Relaxed structures from a DFT study of an adatom of Se on free-standing monolayer 2H-MoSe2

They can include metastable forms and reference structures, such as a clean host or a free molecule. Learned potentials proposed many of the starting structures, and made any amorphous part.

A slab (Mo36Se73, charge +2), relaxed in r2SCAN+rVV10:
109
Lattice="19.822 0 0 -9.911 17.1663 0 0 0 19" pbc="T T F"
Se -0.004 1.905 6.817
Se 3.319 1.91 6.768
Se 6.615 1.905 6.785
Se 9.907 1.903 6.787
Se 13.21 1.908 6.787
Se 16.504 1.899 6.775
Se -1.658 4.788 6.767
Se 1.662 4.777 6.77
Se 4.955 4.768 6.788
Se 8.26 4.77 6.785
Se 11.561 4.764 6.785
Se 14.857 4.768 6.781
Se -3.304 7.63 6.785
Se -0.002 7.626 6.791
Se 3.307 7.636 6.785
Se 6.609 7.627 6.786
Se 9.905 7.626 6.782
Se 13.212 7.633 6.784
Se -4.959 10.488 6.784
Se -1.651 10.494 6.787
Se 1.654 10.487 6.79
Se 4.95 10.489 6.787
Se 8.256 10.49 6.785
Se 11.564 10.484 6.784
Se -6.605 13.349 6.785
Se -3.3 13.348 6.786
Se -0.003 13.349 6.79
Se 6.606 13.344 6.787
Se 9.905 13.344 6.782
Se 3.304 13.354 6.791
Se -8.246 16.195 6.766
Se -4.96 16.212 6.791
Se -1.651 16.215 6.789
Se 1.655 16.209 6.791
Se 4.952 16.21 6.794
Se 8.248 16.204 6.776
Mo 3.288 0.012 8.442
Mo 6.605 0 8.447
Mo 1.695 2.882 8.431
Mo 4.961 2.852 8.443
Mo 8.26 2.864 8.447
Mo 11.557 2.857 8.447
Mo 14.866 2.859 8.443
Mo 18.121 2.899 8.431
Mo 0.004 5.705 8.444
Mo 3.298 5.731 8.444
Mo 6.606 5.72 8.445
Mo 9.914 5.722 8.445
Mo 13.211 5.725 8.443
Mo 16.512 5.717 8.441
Mo -4.955 8.582 8.445
Mo -1.655 8.588 8.447
Mo 1.652 8.577 8.448
Mo 4.96 8.582 8.447
Mo 8.259 8.585 8.445
Mo 11.555 8.577 8.444
Mo -6.609 11.444 8.445
Mo -3.309 11.439 8.447
Mo 0.004 11.441 8.449
Mo 6.602 11.438 8.448
Mo 9.913 11.439 8.443
Mo -4.951 14.299 8.446
Mo -1.653 14.308 8.449
Mo 8.255 14.305 8.443
Mo 11.558 14.3 8.441
Mo 9.924 17.106 8.431
Mo 0.004 17.164 8.45
Mo 13.214 0.005 8.451
Mo 16.521 -0.001 8.453
Mo 3.303 11.447 8.45
Mo 1.648 14.301 8.451
Mo 4.962 14.302 8.451
Se -0.022 1.9 10.009
Se 3.309 1.915 10.11
Se 6.612 1.905 10.107
Se 9.907 1.906 10.109
Se 13.213 1.913 10.108
Se 16.512 1.912 10.112
Se -1.661 4.777 10.11
Se 1.662 4.766 10.11
Se 4.954 4.767 10.1
Se 8.26 4.771 10.106
Se 11.563 4.767 10.105
Se 14.858 4.769 10.104
Se -3.305 7.626 10.103
Se -0.004 7.62 10.103
Se 3.307 7.633 10.108
Se 6.611 7.626 10.106
Se 9.906 7.627 10.108
Se 13.212 7.631 10.104
Se -4.961 10.487 10.107
Se -1.653 10.492 10.109
Se 1.654 10.485 10.109
Se 4.952 10.487 10.11
Se 8.259 10.49 10.106
Se 11.563 10.485 10.104
Se -3.303 13.348 10.108
Se -0.005 13.349 10.11
Se 6.612 13.344 10.109
Se 9.907 13.344 10.103
Se -6.608 13.35 10.103
Se 3.304 13.353 10.111
Se -8.256 16.199 10.11
Se -4.966 16.214 10.101
Se -1.653 16.215 10.109
Se 1.654 16.21 10.111
Se 4.954 16.212 10.111
Se 8.263 16.204 10.112
Se -0.085 1.878 12.234

A slab (Mo36Se73, charge +2, net moment 2 μB), relaxed in r2SCAN+rVV10:
109
Lattice="19.822 0 0 -9.911 17.1663 0 0 0 19" pbc="T T F"
Se 0.001 1.908 6.817
Se 3.32 1.906 6.767
Se 6.613 1.908 6.781
Se 9.912 1.906 6.781
Se 13.21 1.908 6.781
Se 16.503 1.906 6.767
Se -1.657 4.783 6.768
Se 1.659 4.783 6.768
Se 4.961 4.771 6.779
Se 8.262 4.769 6.78
Se 11.561 4.769 6.78
Se 14.863 4.771 6.779
Se -3.305 7.634 6.781
Se 0.001 7.628 6.788
Se 3.307 7.634 6.781
Se 6.61 7.632 6.781
Se 9.912 7.63 6.777
Se 13.214 7.632 6.78
Se -4.954 10.491 6.781
Se -1.651 10.491 6.785
Se 1.653 10.491 6.785
Se 4.955 10.491 6.781
Se 8.259 10.489 6.781
Se 11.565 10.489 6.781
Se -6.604 13.348 6.781
Se 6.606 13.348 6.781
Se 9.912 13.347 6.78
Se -3.302 13.352 6.784
Se 0.001 13.352 6.785
Se 3.304 13.352 6.785
Se -8.249 16.2 6.767
Se -4.956 16.213 6.788
Se -1.651 16.213 6.784
Se 1.652 16.213 6.784
Se 4.958 16.213 6.788
Se 8.251 16.2 6.768
Mo 3.293 0.008 8.443
Mo 6.61 0.003 8.444
Mo 9.912 0.002 8.444
Mo 13.214 0.003 8.444
Mo 16.531 0.008 8.443
Mo 1.704 2.889 8.429
Mo 4.958 2.86 8.439
Mo 8.263 2.862 8.442
Mo 11.561 2.862 8.442
Mo 14.865 2.86 8.439
Mo 18.12 2.89 8.429
Mo -3.304 5.725 8.439
Mo 0.001 5.71 8.444
Mo 3.305 5.725 8.439
Mo 6.61 5.724 8.439
Mo 9.912 5.726 8.44
Mo 13.214 5.724 8.439
Mo -4.956 8.586 8.442
Mo -1.653 8.583 8.444
Mo 1.655 8.583 8.444
Mo 4.958 8.585 8.442
Mo 8.264 8.582 8.44
Mo 11.56 8.582 8.44
Mo -6.605 11.442 8.442
Mo -3.304 11.444 8.444
Mo 0.001 11.444 8.445
Mo 3.306 11.444 8.445
Mo 6.607 11.443 8.442
Mo 9.912 11.442 8.44
Mo -8.255 14.305 8.439
Mo -4.956 14.303 8.444
Mo -1.651 14.306 8.445
Mo 1.653 14.306 8.445
Mo 4.958 14.303 8.444
Mo 8.257 14.304 8.439
Mo 9.912 17.109 8.43
Se 0.001 1.91 10.003
Se 3.314 1.914 10.108
Se 6.611 1.911 10.102
Se 9.912 1.909 10.104
Se 13.213 1.911 10.102
Se 16.51 1.914 10.107
Se -1.661 4.774 10.107
Se 1.663 4.774 10.107
Se 4.961 4.771 10.099
Se 8.262 4.771 10.101
Se 11.562 4.771 10.1
Se 14.863 4.771 10.099
Se -3.307 7.631 10.102
Se 0.001 7.625 10.101
Se 3.309 7.631 10.103
Se 6.611 7.631 10.101
Se 9.912 7.63 10.104
Se 13.213 7.63 10.1
Se -4.956 10.49 10.104
Se -1.652 10.49 10.105
Se 1.653 10.49 10.105
Se 4.957 10.49 10.104
Se 8.261 10.489 10.101
Se 11.563 10.489 10.101
Se -6.607 13.348 10.103
Se 6.609 13.348 10.103
Se 9.912 13.347 10.099
Se -3.303 13.352 10.105
Se 0.001 13.352 10.106
Se 3.305 13.352 10.105
Se -8.259 16.202 10.108
Se -4.959 16.215 10.1
Se -1.651 16.214 10.105
Se 1.653 16.214 10.105
Se 4.961 16.216 10.1
Se 8.26 16.202 10.108
Se -0.001 1.917 12.233

A slab (Mo36Se73, charge +1, net moment 1 μB), relaxed in r2SCAN+rVV10:
109
Lattice="19.822 0 0 -9.911 17.1663 0 0 0 19" pbc="T T F"
Se -0.009 1.923 6.766
Se 3.312 1.922 6.767
Se 6.61 1.906 6.786
Se 9.911 1.907 6.785
Se 13.213 1.907 6.785
Se 16.513 1.906 6.785
Se -1.654 4.774 6.783
Se 1.651 4.766 6.789
Se 4.957 4.774 6.784
Se 8.261 4.769 6.784
Se 11.561 4.765 6.783
Se 14.863 4.769 6.783
Se -3.304 7.628 6.785
Se -0.002 7.632 6.786
Se 3.304 7.631 6.787
Se 6.605 7.628 6.786
Se 9.908 7.627 6.784
Se 13.216 7.627 6.783
Se -4.954 10.487 6.785
Se -1.65 10.491 6.788
Se 1.651 10.489 6.789
Se 4.953 10.492 6.788
Se 8.256 10.486 6.785
Se 11.561 10.484 6.781
Se -6.594 13.338 6.769
Se 9.897 13.339 6.771
Se -3.304 13.351 6.79
Se -0.002 13.352 6.79
Se 3.304 13.352 6.79
Se 6.606 13.35 6.791
Se -8.26 16.21 6.815
Se -4.943 16.212 6.772
Se -1.645 16.212 6.784
Se 1.651 16.209 6.787
Se 4.948 16.212 6.785
Se 8.245 16.211 6.773
Mo 3.344 0.031 8.429
Mo 9.913 0.001 8.445
Mo 13.211 0 8.445
Mo 19.78 0.033 8.429
Mo 1.651 2.844 8.439
Mo -1.652 2.865 8.44
Mo 4.953 2.866 8.44
Mo 8.259 2.862 8.442
Mo 11.562 2.86 8.443
Mo 14.865 2.863 8.442
Mo -0.003 5.724 8.444
Mo 3.305 5.723 8.444
Mo 6.609 5.721 8.444
Mo 9.913 5.721 8.442
Mo 13.211 5.721 8.442
Mo 16.516 5.721 8.443
Mo -4.955 8.581 8.443
Mo -1.655 8.583 8.446
Mo 1.651 8.58 8.447
Mo 4.957 8.584 8.446
Mo 8.257 8.581 8.444
Mo 11.562 8.579 8.441
Mo -3.304 11.44 8.446
Mo 0 11.445 8.448
Mo 3.302 11.444 8.448
Mo 6.607 11.441 8.447
Mo 9.91 11.442 8.44
Mo 13.213 11.441 8.44
Mo 11.564 14.246 8.428
Mo -4.963 14.31 8.444
Mo -1.654 14.309 8.447
Mo 1.652 14.303 8.448
Mo 4.956 14.309 8.447
Mo 8.264 14.309 8.445
Mo -3.299 17.159 8.441
Mo 6.602 17.16 8.441
Se -8.263 16.197 10.004
Se -0.01 1.913 10.105
Se 3.312 1.912 10.105
Se 6.608 1.907 10.097
Se 9.91 1.909 10.102
Se 13.214 1.909 10.102
Se 16.515 1.907 10.098
Se -1.654 4.77 10.101
Se 1.651 4.759 10.097
Se 4.956 4.771 10.102
Se 8.261 4.768 10.102
Se 11.562 4.766 10.102
Se 14.863 4.769 10.101
Se -3.306 7.627 10.103
Se -0.002 7.629 10.105
Se 3.304 7.628 10.105
Se 6.607 7.627 10.104
Se 9.91 7.628 10.101
Se 13.214 7.627 10.101
Se -4.959 10.487 10.101
Se -1.652 10.49 10.106
Se 1.651 10.488 10.106
Se 4.954 10.491 10.106
Se 8.261 10.487 10.102
Se 11.562 10.484 10.1
Se -6.607 13.341 10.105
Se 9.91 13.342 10.105
Se -3.309 13.352 10.102
Se -0.003 13.353 10.106
Se 3.305 13.352 10.106
Se 6.61 13.352 10.104
Se -4.952 16.22 10.105
Se -1.648 16.215 10.105
Se 1.651 16.212 10.105
Se 4.951 16.216 10.105
Se 8.254 16.22 10.105
Se -8.274 16.159 12.234

A slab (Mo36Se73), relaxed in r2SCAN+rVV10:
109
Lattice="19.822 0 0 -9.911 17.1663 0 0 0 19" pbc="T T F"
Se -0.005 1.923 6.767
Se 3.309 1.923 6.767
Se 6.609 1.908 6.784
Se 9.912 1.907 6.784
Se 13.214 1.907 6.784
Se 16.517 1.908 6.784
Se -1.653 4.774 6.783
Se 1.652 4.769 6.788
Se 4.957 4.774 6.783
Se 8.26 4.769 6.784
Se 11.563 4.768 6.785
Se 14.867 4.769 6.784
Se -3.302 7.63 6.787
Se 0.001 7.631 6.788
Se 3.303 7.63 6.788
Se 6.606 7.63 6.787
Se 9.911 7.628 6.784
Se 13.216 7.628 6.784
Se -4.951 10.486 6.783
Se -1.65 10.49 6.788
Se 1.652 10.49 6.79
Se 4.954 10.49 6.788
Se 8.255 10.486 6.783
Se 11.563 10.489 6.784
Se -6.596 13.339 6.767
Se 9.9 13.339 6.767
Se -3.302 13.351 6.788
Se 0.001 13.35 6.788
Se 3.303 13.35 6.788
Se 6.606 13.351 6.788
Se -8.259 16.212 6.807
Se -4.939 16.209 6.767
Se -1.646 16.21 6.783
Se 1.652 16.211 6.787
Se 4.95 16.21 6.784
Se 8.243 16.209 6.767
Mo 3.347 0.025 8.424
Mo 9.912 0 8.443
Mo 13.214 0 8.443
Mo 19.779 0.024 8.423
Mo -1.649 2.866 8.438
Mo 1.652 2.853 8.437
Mo 4.953 2.867 8.438
Mo 8.261 2.862 8.44
Mo 11.563 2.86 8.441
Mo 14.865 2.862 8.44
Mo -3.304 5.722 8.443
Mo -0.002 5.723 8.444
Mo 3.306 5.722 8.444
Mo 6.609 5.722 8.442
Mo 9.911 5.722 8.441
Mo 13.215 5.722 8.441
Mo -4.955 8.582 8.442
Mo -1.651 8.583 8.446
Mo 1.652 8.582 8.447
Mo 4.955 8.583 8.446
Mo 8.26 8.582 8.442
Mo 11.563 8.581 8.44
Mo -6.601 11.444 8.438
Mo -3.304 11.442 8.444
Mo 0 11.444 8.447
Mo 3.304 11.444 8.447
Mo 6.608 11.442 8.444
Mo 9.905 11.444 8.438
Mo -4.962 14.309 8.437
Mo -1.65 14.306 8.444
Mo 1.652 14.304 8.446
Mo 4.954 14.306 8.444
Mo 8.266 14.309 8.437
Mo 11.563 14.255 8.423
Mo -3.3 17.16 8.438
Mo 6.604 17.161 8.438
Se -8.26 16.213 10.003
Se -0.006 1.907 10.098
Se 3.31 1.908 10.098
Se 6.607 1.907 10.094
Se 9.911 1.908 10.099
Se 13.215 1.908 10.099
Se 16.519 1.907 10.094
Se -1.653 4.769 10.1
Se 1.652 4.761 10.097
Se 4.958 4.769 10.1
Se 8.26 4.767 10.099
Se 11.563 4.768 10.098
Se 14.866 4.768 10.099
Se -3.304 7.629 10.101
Se 0 7.628 10.103
Se 3.304 7.628 10.103
Se 6.609 7.629 10.101
Se 9.912 7.629 10.099
Se 13.214 7.629 10.099
Se -4.956 10.488 10.1
Se -1.653 10.491 10.103
Se 1.652 10.49 10.104
Se 4.957 10.491 10.103
Se 8.26 10.488 10.1
Se 11.563 10.49 10.094
Se -6.61 13.345 10.098
Se 9.914 13.345 10.098
Se -3.309 13.355 10.097
Se -0.001 13.352 10.104
Se 3.305 13.352 10.104
Se 6.614 13.354 10.097
Se -4.952 16.217 10.098
Se -1.65 16.213 10.1
Se 1.652 16.214 10.101
Se 4.954 16.213 10.1
Se 8.256 16.217 10.098
Se -8.266 16.215 12.233

A slab (Mo36Se73, charge +1, net moment 1 μB), relaxed in HSE06:
109
Lattice="19.6876 0 0 -9.8438 17.05 0 0 0 19" pbc="T T F"
Se -0.008 1.909 6.77
Se 3.29 1.908 6.77
Se 6.566 1.894 6.788
Se 9.844 1.895 6.785
Se 13.124 1.895 6.785
Se 16.403 1.894 6.787
Se -1.642 4.742 6.784
Se 1.641 4.733 6.792
Se 4.924 4.742 6.784
Se 8.206 4.737 6.784
Se 11.484 4.734 6.783
Se 14.763 4.737 6.783
Se -3.28 7.577 6.785
Se -0.001 7.58 6.787
Se 3.283 7.58 6.787
Se 6.562 7.577 6.786
Se 9.842 7.575 6.784
Se 13.127 7.575 6.784
Se -4.92 10.417 6.787
Se -1.638 10.421 6.788
Se 1.641 10.419 6.79
Se 4.92 10.421 6.788
Se 8.202 10.416 6.787
Se 11.484 10.413 6.781
Se -6.55 13.249 6.774
Se 9.832 13.25 6.775
Se -3.281 13.262 6.792
Se -0.001 13.263 6.791
Se 3.283 13.263 6.791
Se 6.563 13.262 6.792
Se -8.203 16.101 6.82
Se -4.911 16.104 6.779
Se -1.634 16.103 6.785
Se 1.641 16.101 6.788
Se 4.915 16.103 6.785
Se 8.192 16.103 6.779
Mo 3.319 0.034 8.431
Mo 9.846 0.001 8.439
Mo 13.123 0.001 8.438
Mo 19.649 0.034 8.429
Mo -1.638 2.847 8.435
Mo 1.641 2.823 8.435
Mo 4.92 2.847 8.435
Mo 8.204 2.844 8.436
Mo 11.484 2.841 8.436
Mo 14.764 2.844 8.435
Mo -0.003 5.686 8.437
Mo 3.284 5.686 8.438
Mo 6.565 5.683 8.437
Mo 9.847 5.682 8.435
Mo 13.122 5.682 8.435
Mo 16.404 5.682 8.436
Mo -4.92 8.523 8.436
Mo -1.643 8.526 8.439
Mo 1.641 8.523 8.44
Mo 4.924 8.526 8.439
Mo 8.202 8.523 8.437
Mo 11.485 8.522 8.434
Mo -3.28 11.365 8.44
Mo 0.001 11.367 8.441
Mo 3.281 11.367 8.441
Mo 6.562 11.365 8.44
Mo 9.847 11.364 8.435
Mo 13.122 11.364 8.434
Mo -4.928 14.212 8.441
Mo -1.643 14.213 8.441
Mo 1.641 14.208 8.441
Mo 4.924 14.214 8.441
Mo 8.21 14.212 8.441
Mo 11.485 14.151 8.429
Mo -3.274 17.044 8.437
Mo 6.556 17.044 8.436
Se -8.204 16.083 9.999
Se -0.009 1.904 10.095
Se 3.291 1.904 10.095
Se 6.566 1.896 10.085
Se 9.844 1.897 10.088
Se 13.125 1.897 10.088
Se 16.403 1.896 10.084
Se -1.643 4.74 10.088
Se 1.641 4.729 10.083
Se 4.924 4.74 10.089
Se 8.206 4.737 10.088
Se 11.485 4.735 10.088
Se 14.763 4.737 10.088
Se -3.282 7.576 10.089
Se -0.001 7.578 10.091
Se 3.283 7.578 10.091
Se 6.564 7.576 10.09
Se 9.844 7.576 10.087
Se 13.125 7.576 10.086
Se -4.924 10.416 10.087
Se -1.64 10.419 10.092
Se 1.641 10.418 10.092
Se 4.921 10.42 10.093
Se 8.206 10.416 10.088
Se 11.485 10.411 10.088
Se -6.56 13.248 10.095
Se 9.842 13.249 10.096
Se -3.284 13.262 10.09
Se -0.001 13.263 10.092
Se 3.283 13.263 10.092
Se 6.565 13.262 10.091
Se -4.914 16.11 10.093
Se -1.635 16.106 10.093
Se 1.641 16.103 10.091
Se 4.917 16.106 10.093
Se 8.196 16.111 10.094
Se -8.214 16.021 12.23

A slab (Mo36Se73), relaxed in HSE06:
109
Lattice="19.6876 0 0 -9.8438 17.05 0 0 0 19" pbc="T T F"
Se -0.005 1.909 6.77
Se 3.286 1.908 6.77
Se 6.563 1.895 6.784
Se 9.844 1.894 6.782
Se 13.124 1.894 6.782
Se 16.405 1.895 6.784
Se -1.642 4.741 6.783
Se 1.641 4.736 6.788
Se 4.923 4.742 6.783
Se 8.203 4.737 6.783
Se 11.484 4.736 6.783
Se 14.765 4.737 6.782
Se -3.28 7.578 6.785
Se 0.001 7.579 6.787
Se 3.281 7.579 6.787
Se 6.561 7.579 6.785
Se 9.843 7.577 6.783
Se 13.126 7.577 6.782
Se -4.917 10.416 6.783
Se -1.639 10.419 6.787
Se 1.641 10.419 6.789
Se 4.921 10.42 6.787
Se 8.199 10.416 6.783
Se 11.485 10.419 6.784
Se -6.553 13.25 6.77
Se 9.835 13.25 6.77
Se -3.281 13.261 6.788
Se 0.001 13.26 6.787
Se 3.281 13.26 6.787
Se 6.563 13.261 6.788
Se -8.203 16.102 6.809
Se -4.907 16.1 6.769
Se -1.635 16.1 6.782
Se 1.641 16.101 6.785
Se 4.916 16.101 6.782
Se 8.189 16.1 6.769
Mo 3.322 0.023 8.422
Mo 9.844 0 8.434
Mo 13.124 0 8.434
Mo 19.648 0.023 8.421
Mo -1.638 2.847 8.431
Mo 1.64 2.833 8.432
Mo 4.919 2.847 8.431
Mo 8.205 2.842 8.432
Mo 11.484 2.841 8.433
Mo 14.764 2.842 8.432
Mo -3.282 5.684 8.434
Mo -0.002 5.684 8.436
Mo 3.283 5.684 8.436
Mo 6.563 5.683 8.434
Mo 9.843 5.683 8.433
Mo 13.125 5.683 8.433
Mo -4.922 8.524 8.434
Mo -1.64 8.525 8.437
Mo 1.641 8.524 8.438
Mo 4.921 8.525 8.437
Mo 8.203 8.524 8.434
Mo 11.485 8.523 8.432
Mo -6.556 11.366 8.431
Mo -3.282 11.364 8.436
Mo 0 11.367 8.438
Mo 3.282 11.367 8.438
Mo 6.563 11.365 8.436
Mo 9.837 11.366 8.431
Mo -4.929 14.212 8.431
Mo -1.639 14.209 8.436
Mo 1.641 14.207 8.437
Mo 4.92 14.21 8.436
Mo 8.21 14.213 8.431
Mo 11.485 14.162 8.422
Mo -3.278 17.044 8.431
Mo 6.559 17.044 8.431
Se -8.203 16.103 9.997
Se -0.007 1.897 10.086
Se 3.288 1.897 10.086
Se 6.563 1.894 10.079
Se 9.844 1.895 10.083
Se 13.125 1.895 10.083
Se 16.406 1.894 10.079
Se -1.643 4.737 10.085
Se 1.64 4.73 10.083
Se 4.924 4.737 10.085
Se 8.204 4.735 10.084
Se 11.484 4.736 10.083
Se 14.765 4.735 10.083
Se -3.282 7.577 10.085
Se 0 7.577 10.088
Se 3.281 7.577 10.088
Se 6.563 7.577 10.085
Se 9.845 7.577 10.084
Se 13.124 7.577 10.083
Se -4.921 10.417 10.085
Se -1.641 10.419 10.088
Se 1.641 10.419 10.088
Se 4.923 10.42 10.088
Se 8.203 10.417 10.086
Se 11.485 10.419 10.08
Se -6.563 13.254 10.086
Se -3.286 13.264 10.082
Se -0.001 13.262 10.088
Se 3.282 13.262 10.088
Se 6.568 13.264 10.082
Se 9.845 13.254 10.086
Se -4.916 16.107 10.085
Se -1.638 16.103 10.085
Se 1.64 16.104 10.085
Se 4.92 16.104 10.085
Se 8.198 16.108 10.086
Se -8.206 16.106 12.231

A slab (Mo36Se73, charge +2), relaxed in HSE06:
109
Lattice="19.6876 0 0 -9.8438 17.05 0 0 0 19" pbc="T T F"
Se -0.011 1.909 6.771
Se 3.292 1.91 6.77
Se 6.568 1.892 6.789
Se 9.844 1.894 6.789
Se 13.126 1.895 6.788
Se 16.403 1.892 6.79
Se -1.641 4.743 6.787
Se 1.641 4.731 6.794
Se 4.923 4.742 6.787
Se 8.208 4.738 6.787
Se 11.485 4.73 6.784
Se 14.761 4.737 6.786
Se -3.28 7.575 6.787
Se -0.003 7.581 6.789
Se 3.284 7.582 6.789
Se 6.562 7.575 6.788
Se 9.84 7.575 6.787
Se 13.129 7.575 6.787
Se -4.922 10.417 6.79
Se -1.637 10.422 6.791
Se 1.641 10.417 6.792
Se 4.918 10.421 6.791
Se 8.204 10.418 6.79
Se 11.485 10.41 6.781
Se -6.547 13.251 6.777
Se -3.281 13.26 6.795
Se -0.003 13.263 6.794
Se 3.285 13.264 6.794
Se 6.563 13.26 6.796
Se 9.828 13.25 6.776
Se -8.203 16.098 6.822
Se -4.913 16.104 6.781
Se -1.633 16.105 6.788
Se 1.641 16.098 6.79
Se 4.914 16.104 6.788
Se 8.195 16.105 6.781
Mo 3.317 0.037 8.432
Mo 9.85 0.001 8.443
Mo 13.12 0.001 8.443
Mo 19.653 0.035 8.432
Mo -1.639 2.847 8.439
Mo 1.641 2.818 8.437
Mo 4.922 2.845 8.439
Mo 8.203 2.845 8.44
Mo 11.485 2.839 8.441
Mo 14.767 2.845 8.44
Mo -0.001 5.687 8.441
Mo 3.282 5.688 8.441
Mo 6.565 5.68 8.441
Mo 9.851 5.682 8.44
Mo 13.119 5.683 8.44
Mo 16.404 5.68 8.441
Mo -4.917 8.524 8.441
Mo -1.645 8.527 8.443
Mo 1.641 8.521 8.444
Mo 4.927 8.527 8.443
Mo 8.199 8.524 8.441
Mo 11.484 8.52 8.437
Mo -3.281 11.362 8.445
Mo 0.004 11.368 8.446
Mo 3.278 11.368 8.446
Mo 6.561 11.362 8.445
Mo 9.852 11.365 8.438
Mo 13.118 11.365 8.438
Mo 11.483 14.146 8.431
Mo -4.925 14.214 8.447
Mo -1.646 14.215 8.446
Mo 1.64 14.206 8.446
Mo 4.927 14.215 8.446
Mo 8.209 14.215 8.447
Mo -3.276 17.041 8.44
Mo 6.557 17.04 8.441
Se -8.201 16.077 10.006
Se -0.01 1.903 10.1
Se 3.292 1.904 10.101
Se 6.566 1.893 10.09
Se 9.843 1.897 10.094
Se 13.126 1.897 10.094
Se 16.404 1.893 10.09
Se -1.641 4.741 10.094
Se 1.641 4.725 10.087
Se 4.922 4.74 10.093
Se 8.208 4.738 10.094
Se 11.485 4.732 10.096
Se 14.761 4.737 10.094
Se -3.282 7.573 10.096
Se -0.003 7.579 10.097
Se 3.284 7.579 10.097
Se 6.564 7.574 10.096
Se 9.843 7.576 10.092
Se 13.127 7.576 10.092
Se -4.927 10.417 10.093
Se -1.638 10.42 10.098
Se 1.641 10.415 10.099
Se 4.919 10.42 10.099
Se 8.209 10.417 10.093
Se 11.485 10.408 10.095
Se 9.84 13.25 10.102
Se -6.559 13.25 10.102
Se -3.283 13.259 10.098
Se -0.003 13.263 10.098
Se 3.285 13.264 10.098
Se 6.566 13.26 10.097
Se -4.919 16.113 10.1
Se -1.635 16.108 10.099
Se 1.641 16.101 10.099
Se 4.916 16.107 10.099
Se 8.201 16.113 10.1
Se -8.194 16.002 12.23

A slab (Mo36Se73, charge -1, net moment 1 μB), relaxed in r2SCAN+rVV10:
109
Lattice="19.822 0 0 -9.911 17.1663 0 0 0 19" pbc="T T F"
Se 0.002 1.906 6.699
Se 3.304 1.907 6.698
Se 6.607 1.907 6.701
Se 9.912 1.906 6.704
Se 13.216 1.906 6.704
Se 16.52 1.907 6.702
Se -1.648 4.771 6.703
Se 1.653 4.765 6.706
Se 4.954 4.771 6.703
Se 8.258 4.77 6.704
Se 11.564 4.769 6.705
Se 14.869 4.769 6.704
Se -3.3 7.631 6.706
Se 0.002 7.631 6.707
Se 3.303 7.631 6.707
Se 6.606 7.631 6.705
Se 9.91 7.631 6.704
Se 13.217 7.631 6.704
Se -4.951 10.492 6.703
Se -1.649 10.491 6.707
Se 1.653 10.491 6.708
Se 4.955 10.492 6.707
Se 8.257 10.492 6.703
Se 11.564 10.492 6.702
Se -6.608 13.353 6.699
Se -3.306 13.354 6.706
Se 0.001 13.35 6.707
Se 3.305 13.351 6.707
Se 6.612 13.354 6.706
Se 9.914 13.353 6.699
Se -8.258 16.215 6.666
Se -4.956 16.213 6.697
Se -1.651 16.21 6.703
Se 1.653 16.21 6.706
Se 4.957 16.21 6.704
Se 8.262 16.213 6.699
Mo -8.257 14.328 8.348
Mo -9.894 17.157 8.348
Mo -6.622 17.157 8.347
Mo 6.612 0.002 8.357
Mo 13.217 -0.002 8.361
Mo 16.516 0.002 8.358
Mo -1.654 2.864 8.358
Mo 1.653 2.856 8.359
Mo 4.96 2.864 8.357
Mo 8.259 2.861 8.359
Mo 11.564 2.86 8.36
Mo 14.868 2.861 8.359
Mo -3.3 5.723 8.361
Mo 0.003 5.723 8.362
Mo 3.303 5.723 8.362
Mo 6.606 5.723 8.361
Mo 9.911 5.723 8.36
Mo 13.217 5.723 8.36
Mo -4.953 8.585 8.361
Mo -1.649 8.584 8.363
Mo 1.653 8.584 8.364
Mo 4.955 8.584 8.363
Mo 8.258 8.585 8.361
Mo 11.564 8.584 8.359
Mo -6.606 11.439 8.357
Mo -3.302 11.446 8.362
Mo 0.001 11.444 8.364
Mo 3.304 11.444 8.364
Mo 6.607 11.446 8.362
Mo 9.911 11.439 8.358
Mo -4.96 14.309 8.359
Mo -1.651 14.304 8.362
Mo 1.653 14.304 8.363
Mo 4.957 14.304 8.363
Mo 8.265 14.309 8.359
Mo 0 17.164 8.361
Se 0.001 1.9 10.019
Se 3.305 1.9 10.018
Se 6.606 1.907 10.015
Se 9.91 1.908 10.017
Se 13.217 1.908 10.017
Se 16.522 1.907 10.015
Se -1.648 4.766 10.019
Se 1.653 4.76 10.018
Se 4.954 4.766 10.018
Se 8.259 4.768 10.016
Se 11.564 4.769 10.016
Se 14.868 4.768 10.017
Se -3.303 7.63 10.018
Se 0.002 7.629 10.021
Se 3.304 7.629 10.021
Se 6.608 7.63 10.018
Se 9.912 7.631 10.017
Se 13.215 7.631 10.017
Se -4.955 10.494 10.019
Se -1.652 10.492 10.021
Se 1.653 10.491 10.021
Se 4.957 10.492 10.021
Se 8.261 10.494 10.019
Se 11.564 10.493 10.015
Se -6.613 13.355 10.019
Se -3.311 13.357 10.018
Se 0 13.352 10.021
Se 3.306 13.352 10.021
Se 6.617 13.357 10.018
Se 9.919 13.356 10.019
Se -8.256 16.215 10.031
Se -4.961 16.217 10.019
Se -1.655 16.212 10.018
Se 1.653 16.213 10.018
Se 4.96 16.212 10.019
Se 8.267 16.217 10.02
Se -8.239 16.224 12.334
